Relaxed structures from a DFT study of these cases:
- bis(ethylcyclopentadienyl)ruthenium adsorbed on a full inhibitor layer of butyltrihydroxysilane (bound by Si(nBu)(OH)3 + H* → SiC4H11O2* + H2O; 2.8 per nm²) on amorphous SiO2 with 4.1 OH per nm²
- the reaction [C4H10O2Si]H* + Ru(EtCp)2 → [C4H10O2Si]Ru(EtCp)* + EtCpH (Ru(EtCp)2 = bis(ethylcyclopentadienyl)ruthenium) at a full inhibitor layer of butyltrihydroxysilane (bound by Si(nBu)(OH)3 + H* → SiC4H11O2* + H2O; 2.8 per nm²) on amorphous SiO2 with 4.1 OH per nm²
- the reaction O-H* + Ru(EtCp)2 → O-Ru(EtCp)* + EtCpH (Ru(EtCp)2 = bis(ethylcyclopentadienyl)ruthenium) at a full inhibitor layer of butyltrihydroxysilane (bound by Si(nBu)(OH)3 + H* → SiC4H11O2* + H2O; 2.8 per nm²) on amorphous SiO2 with 4.1 OH per nm²
- bis(ethylcyclopentadienyl)ruthenium adsorbed on a full inhibitor layer of butyltrihydroxysilane (bound by Si(nBu)(OH)3 + H* → SiC4H11O2* + H2O; 2.8 per nm²), less one molecule per cell, on amorphous SiO2 with 4.1 OH per nm²
- the reaction [C4H10O2Si]H* + Ru(EtCp)2 → [C4H10O2Si]Ru(EtCp)* + EtCpH (Ru(EtCp)2 = bis(ethylcyclopentadienyl)ruthenium) at a full inhibitor layer of butyltrihydroxysilane (bound by Si(nBu)(OH)3 + H* → SiC4H11O2* + H2O; 2.8 per nm²), less one molecule per cell, on amorphous SiO2 with 4.1 OH per nm²
- the reaction O-H* + Ru(EtCp)2 → O-Ru(EtCp)* + EtCpH (Ru(EtCp)2 = bis(ethylcyclopentadienyl)ruthenium) at a full inhibitor layer of butyltrihydroxysilane (bound by Si(nBu)(OH)3 + H* → SiC4H11O2* + H2O; 2.8 per nm²), less one molecule per cell, on amorphous SiO2 with 4.1 OH per nm²

They can include metastable forms and reference structures, such as a clean host or a free molecule. Learned potentials proposed many of the starting structures, and made any amorphous part.

A slab (C30H70O68RuSi33), relaxed in r2SCAN+rVV10 with the first 34 atoms held:
202
Lattice="12.0481 0 0 -0.1842 12.0409 0 0 0 32.5" pbc="T T F"
H 6.495 8.504 6
H 1.397 2.37 6.221
H 5.891 4.253 6.189
H 11.44 11.547 6.236
O 0.269 11.591 6.618
O 0.771 2.226 6.933
O 8.161 3.645 7.092
H 10.633 4.226 7.212
Si 6.606 3.958 7.436
Si 6.571 8.685 7.449
Si 0.771 0.764 7.654
O 7.192 10.182 7.744
H 2.94 4.14 7.884
Si 9.444 3.98 8.027
O 5.941 2.668 8.148
O 7.549 7.546 8.092
O 5.076 8.57 8.086
O 2.237 0.405 8.21
O 6.488 5.182 8.481
O 9.145 0.083 8.704
O 11.695 0.874 8.784
O 9.067 5.368 8.81
O 3.884 10.753 8.875
O 9.703 2.679 8.951
Si 7.654 6.183 8.968
Si 7.948 10.878 9.001
Si 3.326 0.06 9.347
Si 10.2 1.178 9.301
Si 4.285 9.267 9.312
O 8.806 9.659 9.647
O 2.968 8.441 9.835
O 6.863 11.426 10.101
O 5.329 9.28 10.562
O 2.308 11.819 10.685
Si 3.019 4.304 9.339
O 3.01 5.897 9.504
O 4.473 1.166 9.664
Si 5.373 2.515 9.679
O 4.391 3.75 9.987
O 1.81 3.608 10.169
O 7.295 6.477 10.508
Si 2.829 7.036 10.605
O 6.525 2.622 10.846
O 10.315 1.07 10.898
Si 9.198 9.476 11.21
O 1.389 6.821 11.316
O 10.688 10.01 11.422
O 11.725 3.235 11.528
O 4.107 7.053 11.63
Si 1.288 3.335 11.681
O 9.006 7.97 11.734
Si 7.097 11.476 11.708
O 9.049 3.156 11.848
Si 10.464 2.315 11.918
Si 4.964 8.426 11.928
Si 7.662 7.084 11.952
Si 1.996 0.323 12.117
O 7.954 0.844 12.057
Si 7.596 2.41 12.057
O 8.177 10.354 12.104
O 1.991 1.959 12.235
O 0.282 11.911 12.264
O 6.397 7.959 12.52
O 1.613 4.604 12.661
Si 11.479 10.614 12.69
O 5.847 11.305 12.717
Si 1.078 6.146 12.772
O 3.959 9.292 12.85
O 8.004 5.921 12.992
O 0.461 9.439 13.088
O 11.587 6.2 13.302
O 2.694 11.653 13.278
O 10.736 1.79 13.404
H 4.577 5.881 13.446
O 7.189 2.716 13.599
H 9.299 3.822 13.764
O 1.84 7.17 13.797
O 10.428 11.165 13.812
Si 3.329 10.305 13.955
O 4.974 5.278 14.08
Si 1.1 8.55 14.295
Si 5.94 11.252 14.376
Si 10.393 0.617 14.468
Si 8.46 5.709 14.534
H 7.941 10.226 14.461
O 9.293 4.301 14.602
H 2.029 2.041 14.733
O 6.276 0.7 14.944
O 8.846 0.873 14.854
Si 7.478 1.77 14.927
Si 11.189 6.653 14.852
O 2.244 9.526 14.883
O 7.067 10.208 14.862
O 4.517 10.748 14.931
O 9.585 6.806 14.971
H 5.337 8.165 14.984
O 11.847 8.125 15.158
O 1.403 2.402 15.366
Si 5.547 5.838 15.506
O 7.197 5.766 15.5
O 11.382 0.729 15.714
C 5.019 7.572 15.849
O 11.851 5.609 15.882
H 3.924 7.598 15.868
H 1.935 3.866 16.171
H 2.008 11.601 16.178
O 7.436 2.6 16.28
H 9.87 3.815 16.283
Si 0.643 1.399 16.451
O 2.192 4.694 16.628
O 5.129 4.777 16.683
H 4.168 4.701 16.822
H 9.819 10.571 16.821
C 1.803 0.105 17.044
Si 0.987 5.714 17.041
O 1.739 7.172 16.96
C 5.577 8.234 17.118
H 6.672 8.218 17.091
H 5.292 9.293 17.108
H 8.486 9.458 17.143
H 7.686 11.845 17.127
O 9.791 3.427 17.172
H 2.665 0.623 17.48
H 11.281 2.745 17.548
O 0.13 2.353 17.645
Si 8.251 3.054 17.635
H 1.449 7.845 17.582
H 2.483 9.591 17.642
C 9.081 10.266 17.57
H 0.203 10.608 17.631
H 6.598 4.524 17.835
H 5.168 2.409 17.89
H 10.09 0.73 18.019
H 10.201 5.93 17.975
C 8.218 11.446 17.997
C 1.058 11.146 18.059
O 7.485 4.364 18.204
H 4.013 7.476 18.387
C 5.099 7.615 18.428
H 9.637 9.862 18.421
H 5.528 6.614 18.547
C 2.115 10.144 18.515
H 11.033 7.343 18.591
C 9.231 0.503 18.657
C 4.528 2.068 18.69
H 2.86 3.567 18.675
C 0.157 5.506 18.68
H 7.443 11.107 18.694
C 10.874 6.269 18.768
H -0.01 4.443 18.875
H 2.98 10.697 18.893
H 0.673 11.686 18.933
C 8.448 1.788 18.968
C 3.306 2.683 19.107
H 0.688 8.682 19.292
H 5.552 0.214 19.429
H 7.468 1.564 19.404
H 8.19 6.575 19.38
C 4.727 0.908 19.5
H 0.839 5.854 19.466
H 9.652 0.1 19.585
C 5.475 8.48 19.625
C 1.605 9.2 19.597
H 5.006 9.466 19.553
H 6.557 8.629 19.672
H 8.974 2.351 19.754
H 2.348 8.445 19.867
H 0.619 1.879 20.127
C 10.166 6.09 20.106
H 9.053 7.949 20.089
C 2.735 1.906 20.166
C 8.865 6.876 20.185
H 9.965 5.021 20.251
C 3.628 0.811 20.41
H 1.352 9.755 20.504
H 7.32 3.935 20.57
H 5.164 8.03 20.571
H 5.206 5.548 20.737
C 1.416 2.158 20.828
Ru 4.693 2.673 20.785
H 2.518 5.28 20.838
H 10.84 6.387 20.919
H 1.3 3.235 20.988
H 8.348 6.709 21.132
H 3.497 0.04 21.155
C 6.502 3.809 21.261
C 5.369 4.671 21.345
H 3.25 6.648 21.675
C 2.616 5.769 21.81
H 1.216 0.331 21.983
C 1.234 1.411 22.142
H 1.63 6.116 22.125
C 6.335 2.768 22.222
H 7.021 1.955 22.404
C 4.489 4.174 22.361
H 0.294 1.688 22.622
H 2.051 1.631 22.832
C 3.216 4.807 22.827
C 5.096 2.991 22.898
H 2.494 4.021 23.07
H 4.683 2.378 23.686
H 3.407 5.342 23.765

A slab (C30H70O68RuSi33), relaxed in r2SCAN+rVV10 with the first 34 atoms held:
202
Lattice="12.0481 0 0 -0.1842 12.0409 0 0 0 32.5" pbc="T T F"
H 6.495 8.504 6
H 1.397 2.37 6.221
H 5.891 4.253 6.189
H 11.44 11.547 6.236
O 0.269 11.591 6.618
O 0.771 2.226 6.933
O 8.161 3.645 7.092
H 10.633 4.226 7.212
Si 6.606 3.958 7.436
Si 6.571 8.685 7.449
Si 0.771 0.764 7.654
O 7.192 10.182 7.744
H 2.94 4.14 7.884
Si 9.444 3.98 8.027
O 5.941 2.668 8.148
O 7.549 7.546 8.092
O 5.076 8.57 8.086
O 2.237 0.405 8.21
O 6.488 5.182 8.481
O 9.145 0.083 8.704
O 11.695 0.874 8.784
O 9.067 5.368 8.81
O 3.884 10.753 8.875
O 9.703 2.679 8.951
Si 7.654 6.183 8.968
Si 7.948 10.878 9.001
Si 3.326 0.06 9.347
Si 10.2 1.178 9.301
Si 4.285 9.267 9.312
O 8.806 9.659 9.647
O 2.968 8.441 9.835
O 6.863 11.426 10.101
O 5.329 9.28 10.562
O 2.308 11.819 10.685
Si 3.017 4.306 9.338
O 3.011 5.899 9.505
O 4.473 1.165 9.664
Si 5.371 2.516 9.679
O 4.389 3.75 9.986
O 1.806 3.614 10.169
O 7.298 6.476 10.51
Si 2.829 7.037 10.607
O 6.521 2.624 10.849
O 10.314 1.071 10.898
Si 9.201 9.479 11.209
O 1.39 6.823 11.318
O 10.692 10.012 11.421
O 11.724 3.238 11.529
O 4.108 7.053 11.632
Si 1.287 3.338 11.681
O 9.008 7.973 11.733
Si 7.098 11.476 11.707
O 9.046 3.158 11.843
Si 10.461 2.319 11.915
Si 4.963 8.427 11.929
Si 7.665 7.086 11.953
Si 1.997 0.325 12.116
O 7.95 0.845 12.059
Si 7.593 2.412 12.057
O 8.181 10.357 12.104
O 1.992 1.961 12.23
O 0.283 11.913 12.268
O 6.398 7.96 12.519
O 1.614 4.607 12.661
Si 11.48 10.616 12.691
O 5.847 11.298 12.713
Si 1.081 6.15 12.775
O 3.956 9.293 12.851
O 8.013 5.928 12.997
O 0.46 9.441 13.093
O 11.591 6.202 13.308
O 2.698 11.658 13.278
O 10.729 1.793 13.401
H 4.592 5.866 13.431
O 7.192 2.72 13.601
H 9.289 3.809 13.763
O 1.842 7.175 13.8
O 10.422 11.167 13.808
Si 3.328 10.308 13.956
O 4.995 5.264 14.064
Si 1.102 8.555 14.301
H 7.942 10.221 14.448
Si 5.943 11.249 14.372
Si 10.39 0.619 14.464
Si 8.47 5.705 14.537
O 9.302 4.296 14.596
H 2.07 2.024 14.723
O 6.276 0.698 14.936
O 8.847 0.88 14.862
Si 7.475 1.771 14.928
Si 11.201 6.651 14.862
O 2.242 9.537 14.888
O 7.073 10.209 14.86
O 4.52 10.747 14.93
O 9.596 6.793 14.989
H 5.373 8.152 14.959
O 11.85 8.127 15.164
O 1.425 2.399 15.329
Si 5.555 5.828 15.494
O 7.204 5.75 15.502
O 11.395 0.727 15.699
H 3.946 7.61 15.839
C 5.041 7.569 15.825
O 11.882 5.611 15.885
H 1.957 3.863 16.167
O 7.419 2.597 16.283
H 9.83 3.811 16.269
H 2.208 11.762 16.272
Si 0.648 1.422 16.423
O 2.22 4.683 16.633
O 5.122 4.773 16.671
H 4.158 4.702 16.804
H 9.818 10.58 16.833
O 1.777 7.174 16.936
Si 1.023 5.717 17.038
C 1.805 0.156 17.088
C 5.605 8.231 17.091
H 6.699 8.177 17.081
H 5.357 9.298 17.062
H 7.68 11.847 17.138
O 9.762 3.445 17.168
H 8.49 9.464 17.165
H 0.33 10.466 17.307
H 11.263 2.784 17.494
O 0.124 2.416 17.58
Si 8.226 3.06 17.64
H 1.529 7.84 17.582
C 9.084 10.276 17.585
H 2.527 0.71 17.701
H 6.564 4.521 17.827
H 2.628 9.687 17.792
C 0.995 11.081 17.928
H 10.079 0.754 18.005
H 10.226 5.856 18.012
C 8.218 11.456 18.008
H 5.008 2.386 18.064
O 7.443 4.356 18.212
H 3.998 7.564 18.36
C 5.09 7.653 18.406
H 9.645 9.88 18.437
H 5.471 6.636 18.542
H 11.026 7.318 18.547
C 2.055 10.197 18.579
C 9.23 0.52 18.656
C 0.207 5.52 18.687
H 7.448 11.12 18.712
H 0.361 11.515 18.709
C 10.905 6.249 18.774
C 4.415 2.105 18.923
H 2.765 3.622 18.909
H 0.069 4.456 18.899
C 8.441 1.798 18.975
H 0.651 8.611 19.127
H 2.773 10.836 19.1
H 7.466 1.566 19.418
C 3.227 2.763 19.373
H 8.223 6.497 19.444
H 0.886 5.899 19.462
H 5.069 9.527 19.495
H 9.67 0.123 19.579
C 5.496 8.523 19.589
H 6.583 8.627 19.64
C 1.466 9.197 19.567
H 5.464 0.286 19.71
C 4.653 0.995 19.791
H 0.057 1.625 19.842
H 8.97 2.365 19.755
H 2.219 8.502 19.947
C 10.235 6.109 20.136
H 9.064 7.931 20.053
C 8.911 6.859 20.211
H 10.072 5.043 20.336
H 1.029 9.715 20.425
C 2.726 2.071 20.524
H 5.161 8.107 20.542
H 7.389 3.983 20.585
H 5.342 5.683 20.702
C 3.617 0.976 20.776
C 0.299 1.495 20.898
H 2.575 5.418 20.914
H 10.918 6.465 20.917
Ru 4.721 2.837 20.964
H 0.533 0.441 21.067
H 1.219 3.433 21.142
H 8.428 6.729 21.181
C 1.481 2.382 21.294
C 6.588 3.934 21.304
C 5.491 4.842 21.362
H 11.462 1.741 21.489
H 3.387 6.851 21.542
H 3.516 0.257 21.577
C 2.745 6.011 21.815
H 1.79 6.419 22.149
C 6.414 2.967 22.338
H 1.685 2.262 22.363
C 4.627 4.449 22.436
H 7.077 2.144 22.557
C 3.39 5.153 22.896
C 5.207 3.284 23.034
H 2.674 4.409 23.259
H 3.638 5.782 23.76
H 4.797 2.743 23.875

A slab (C30H70O68RuSi33), relaxed in r2SCAN+rVV10 with the first 34 atoms held:
202
Lattice="12.0481 0 0 -0.1842 12.0409 0 0 0 32.5" pbc="T T F"
H 6.495 8.504 6
H 1.397 2.37 6.221
H 5.891 4.253 6.189
H 11.44 11.547 6.236
O 0.269 11.591 6.618
O 0.771 2.226 6.933
O 8.161 3.645 7.092
H 10.633 4.226 7.212
Si 6.606 3.958 7.436
Si 6.571 8.685 7.449
Si 0.771 0.764 7.654
O 7.192 10.182 7.744
H 2.94 4.14 7.884
Si 9.444 3.98 8.027
O 5.941 2.668 8.148
O 7.549 7.546 8.092
O 5.076 8.57 8.086
O 2.237 0.405 8.21
O 6.488 5.182 8.481
O 9.145 0.083 8.704
O 11.695 0.874 8.784
O 9.067 5.368 8.81
O 3.884 10.753 8.875
O 9.703 2.679 8.951
Si 7.654 6.183 8.968
Si 7.948 10.878 9.001
Si 3.326 0.06 9.347
Si 10.2 1.178 9.301
Si 4.285 9.267 9.312
O 8.806 9.659 9.647
O 2.968 8.441 9.835
O 6.863 11.426 10.101
O 5.329 9.28 10.562
O 2.308 11.819 10.685
Si 3.017 4.309 9.337
O 3.019 5.902 9.499
O 4.474 1.164 9.663
Si 5.368 2.516 9.673
O 4.386 3.748 9.987
O 1.801 3.626 10.163
O 7.306 6.472 10.513
Si 2.828 7.036 10.604
O 6.536 2.631 10.818
O 10.32 1.073 10.899
Si 9.199 9.483 11.211
O 1.386 6.816 11.311
O 10.687 10.022 11.43
O 11.73 3.242 11.532
O 4.106 7.053 11.632
Si 1.296 3.337 11.679
O 9.011 7.977 11.736
Si 7.097 11.484 11.706
O 9.057 3.16 11.845
Si 10.473 2.319 11.919
Si 4.967 8.423 11.928
O 7.951 0.854 12.046
Si 7.597 2.422 12.031
Si 7.673 7.084 11.956
Si 2 0.328 12.12
O 8.173 10.358 12.106
O 1.999 1.96 12.208
O 0.288 11.912 12.279
O 6.403 7.956 12.517
O 1.626 4.606 12.66
Si 11.467 10.628 12.705
O 5.846 11.315 12.714
Si 1.085 6.145 12.772
O 3.974 9.292 12.86
O 8.024 5.932 13.007
O 0.43 9.446 13.13
O 11.602 6.182 13.327
O 2.703 11.652 13.28
O 10.746 1.802 13.41
H 4.542 5.84 13.461
O 7.147 2.749 13.553
H 9.32 3.813 13.755
O 1.849 7.181 13.783
O 10.398 11.189 13.807
Si 3.335 10.306 13.958
O 4.982 5.26 14.089
Si 1.101 8.547 14.311
H 7.938 10.268 14.42
Si 5.934 11.286 14.371
Si 10.351 0.638 14.466
Si 8.477 5.69 14.546
O 9.291 4.271 14.604
O 8.798 0.926 14.809
O 6.231 0.744 14.924
Si 7.431 1.819 14.888
Si 11.216 6.626 14.883
O 2.255 9.523 14.886
O 7.091 10.283 14.877
O 4.522 10.756 14.937
O 9.61 6.767 15.009
H 5.603 8.181 14.953
O 11.87 8.095 15.19
H 2.367 1.521 15.349
O 7.207 5.74 15.508
Si 5.56 5.854 15.495
O 1.586 1.984 15.666
H 4.052 7.782 15.67
O 11.28 0.729 15.754
C 5.132 7.628 15.771
O 11.886 5.575 15.905
O 7.367 2.684 16.218
H 1.977 3.617 16.299
H 9.842 3.78 16.337
O 2.227 4.523 16.574
H 1.209 10.941 16.603
Si 0.534 1.163 16.654
H 4.137 4.682 16.748
O 5.094 4.878 16.727
O 1.775 7.067 16.866
Si 1.066 5.593 17.01
H 5.834 9.274 16.98
C 5.64 8.204 17.104
O 9.725 3.382 17.216
H 7.829 0.016 17.312
H 6.606 7.756 17.367
C 1.145 11.71 17.382
H 9.532 0.351 17.523
H 2.494 7.283 17.467
H 8.046 9.637 17.494
H 11.182 2.623 17.625
Si 8.163 3.026 17.616
H 2.179 11.946 17.661
O 0.016 2.213 17.764
H 5.057 2.201 17.81
H 9.769 9.848 17.76
H 6.549 4.521 17.887
C 8.587 0.252 18.069
H 3.76 8.591 18.052
H 10.352 5.777 18.16
H 0.798 9.067 18.234
O 7.426 4.32 18.258
C 4.682 8.036 18.276
C 8.799 9.809 18.264
H 4.42 6.975 18.397
H 11.381 11.049 18.381
C 4.4 1.841 18.589
C 0.402 11.146 18.599
C 0.356 5.328 18.694
C 8.231 1.574 18.756
H 2.907 3.495 18.791
H 0.241 4.252 18.857
C 11.068 6.042 18.944
H 11.203 7.128 18.887
H 8.805 8.941 18.926
C 0.94 9.791 19.044
C 8.51 11.103 19.016
C 3.263 2.528 19.112
H 5.048 11.859 19.07
H 2.024 9.876 19.196
C 4.489 0.58 19.255
H 7.264 1.49 19.266
H 1.097 5.662 19.433
H 0.476 11.858 19.426
H 8.966 1.799 19.542
H 5.555 9.621 19.458
C 5.276 8.571 19.572
H 7.575 11.007 19.582
H 8.427 6.204 19.785
H 6.179 8.018 19.843
H 9.294 11.298 19.758
C 2.641 1.705 20.105
C 3.406 0.494 20.185
H 0.531 1.877 20.218
H 5.34 5.563 20.226
H 11.24 9.219 20.193
H 10.299 4.585 20.31
C 10.462 5.67 20.294
C 0.276 9.29 20.319
H 4.576 8.502 20.407
H 7.185 3.673 20.545
C 9.152 6.391 20.582
H 0.64 8.3 20.606
Ru 4.674 2.173 20.742
H 2.918 4.96 20.685
H 9.31 7.47 20.656
H 3.017 11.698 20.836
C 1.398 2.051 20.866
H 3.231 6.695 20.865
H 1.404 3.127 21.067
H 11.189 5.879 21.088
C 4.951 5.422 21.239
H 0.465 9.969 21.154
C 6.469 3.313 21.268
C 3.455 5.707 21.272
H 8.709 6.055 21.522
C 5.311 4.04 21.686
H 7.249 1.298 21.855
H 5.477 6.15 21.869
H 1.132 0.21 21.987
C 6.495 2.064 21.954
C 1.238 1.281 22.17
H 3.063 5.676 22.29
C 4.623 3.227 22.645
H 0.348 1.611 22.708
H 2.107 1.424 22.814
C 5.351 2.008 22.806
H 3.713 3.489 23.163
H 5.09 1.196 23.466

A slab (C16H52O68Si33), relaxed in r2SCAN+rVV10 with the first 34 atoms held:
169
Lattice="12.0481 0 0 -0.1842 12.0409 0 0 0 30" pbc="T T F"
H 6.495 8.504 6
H 1.397 2.37 6.221
H 5.891 4.253 6.189
H 11.44 11.547 6.236
O 0.269 11.591 6.618
O 0.771 2.226 6.933
O 8.161 3.645 7.092
H 10.633 4.226 7.212
Si 6.606 3.958 7.436
Si 6.571 8.685 7.449
Si 0.771 0.764 7.654
O 7.192 10.182 7.744
H 2.94 4.14 7.884
Si 9.444 3.98 8.027
O 5.941 2.668 8.148
O 7.549 7.546 8.092
O 5.076 8.57 8.086
O 2.237 0.405 8.21
O 6.488 5.182 8.481
O 9.145 0.083 8.704
O 11.695 0.874 8.784
O 9.067 5.368 8.81
O 3.884 10.753 8.875
O 9.703 2.679 8.951
Si 7.654 6.183 8.968
Si 7.948 10.878 9.001
Si 3.326 0.06 9.346
Si 10.2 1.178 9.301
Si 4.285 9.267 9.312
O 8.806 9.659 9.647
O 2.968 8.441 9.835
O 6.863 11.426 10.101
O 5.329 9.28 10.562
O 2.308 11.819 10.685
Si 3.017 4.311 9.335
O 3.022 5.903 9.491
O 4.472 1.165 9.664
Si 5.367 2.516 9.672
O 4.384 3.748 9.988
O 1.802 3.627 10.162
O 7.315 6.467 10.517
Si 2.834 7.035 10.6
O 6.528 2.631 10.823
O 10.314 1.081 10.9
Si 9.205 9.485 11.21
O 1.382 6.812 11.29
O 10.69 10.034 11.425
O 11.724 3.251 11.52
O 4.108 7.05 11.624
Si 1.289 3.341 11.674
O 9.019 7.979 11.735
Si 7.098 11.476 11.707
Si 10.464 2.333 11.915
O 9.043 3.164 11.855
Si 4.964 8.417 11.931
O 7.942 0.852 12.05
Si 7.587 2.417 12.038
Si 7.674 7.094 11.958
Si 2.003 0.33 12.118
O 8.184 10.362 12.106
O 1.999 1.966 12.209
O 0.289 11.923 12.28
O 6.408 7.966 12.512
O 1.617 4.61 12.659
Si 1.072 6.153 12.75
Si 11.468 10.639 12.702
O 5.853 11.291 12.717
O 3.955 9.3 12.835
O 8.023 5.948 13.022
O 0.431 9.456 13.12
O 11.589 6.197 13.306
O 2.707 11.666 13.288
O 10.751 1.821 13.403
O 7.116 2.742 13.557
H 9.272 3.824 13.82
O 1.837 7.188 13.761
O 10.404 11.204 13.809
Si 3.339 10.302 13.951
Si 1.1 8.559 14.303
H 7.947 10.234 14.436
Si 5.944 11.249 14.374
Si 10.355 0.657 14.458
H 4.302 6.326 14.466
Si 8.46 5.732 14.569
O 9.207 4.279 14.668
O 8.804 0.946 14.797
O 6.241 0.711 14.92
Si 7.419 1.809 14.894
Si 11.241 6.63 14.877
O 2.253 9.529 14.878
O 7.097 10.246 14.887
O 4.531 10.724 14.935
H 2.206 1.65 14.962
O 9.636 6.762 15.03
O 4.669 6.906 15.141
O 11.869 8.112 15.182
O 1.526 2.151 15.422
O 7.176 5.863 15.498
O 11.297 0.764 15.74
O -0.063 5.596 15.864
H 2.063 3.702 16.059
O 7.343 2.655 16.235
Si 5.763 6.285 16.213
H 2.876 7.102 16.169
H 9.727 3.783 16.425
O 2.374 4.574 16.38
Si 0.574 1.341 16.519
H 1.488 11.228 16.489
O 2.049 7.113 16.674
H 4.189 4.739 16.756
O 5.149 4.903 16.839
Si 1.266 5.685 16.865
H 6.17 8.544 16.969
H 8.351 9.534 17.188
H 7.727 11.942 17.184
O 9.644 3.378 17.304
H 10.046 9.982 17.343
C 1.325 11.985 17.265
H 9.58 0.378 17.388
C 6.102 7.576 17.48
H 2.509 0.286 17.557
O 0.107 2.444 17.597
H 11.229 2.768 17.578
Si 8.099 2.922 17.673
C 8.664 0.152 17.941
H 7.103 7.379 17.883
C 9.135 9.766 17.911
H 6.415 4.314 18.023
H 1.172 9.304 18.027
H 10.598 5.766 18.154
H 11.612 11.17 18.237
H 4.089 7.854 18.257
O 7.293 4.125 18.401
H 9.321 8.865 18.498
C 0.623 11.336 18.465
C 0.653 5.535 18.599
H 11.382 7.262 18.628
C 5.097 7.648 18.635
C 8.214 1.396 18.715
H 0.6 4.471 18.847
C 11.334 6.188 18.845
C 8.732 10.949 18.785
C 1.252 10.006 18.864
H 2.325 10.156 19.028
H 5.044 6.673 19.131
H 7.246 1.22 19.197
H 5.463 9.693 19.18
H 1.407 5.971 19.265
H 0.641 12.03 19.312
H 7.83 10.701 19.355
H 8.918 1.608 19.53
H 9.514 11.162 19.523
C 5.475 8.709 19.663
H 8.722 6.162 19.805
H 6.509 8.538 19.983
H 11.585 9.279 19.973
C 0.614 9.408 20.11
C 10.831 5.976 20.269
H 1.035 8.429 20.347
H 9.466 7.66 20.383
H 10.805 4.899 20.468
C 9.451 6.574 20.507
H 3.515 8.869 20.578
C 4.553 8.71 20.875
H 11.552 6.4 20.977
H 0.761 10.055 20.979
H 4.603 7.754 21.401
H 9.093 6.366 21.517
H 4.822 9.495 21.584
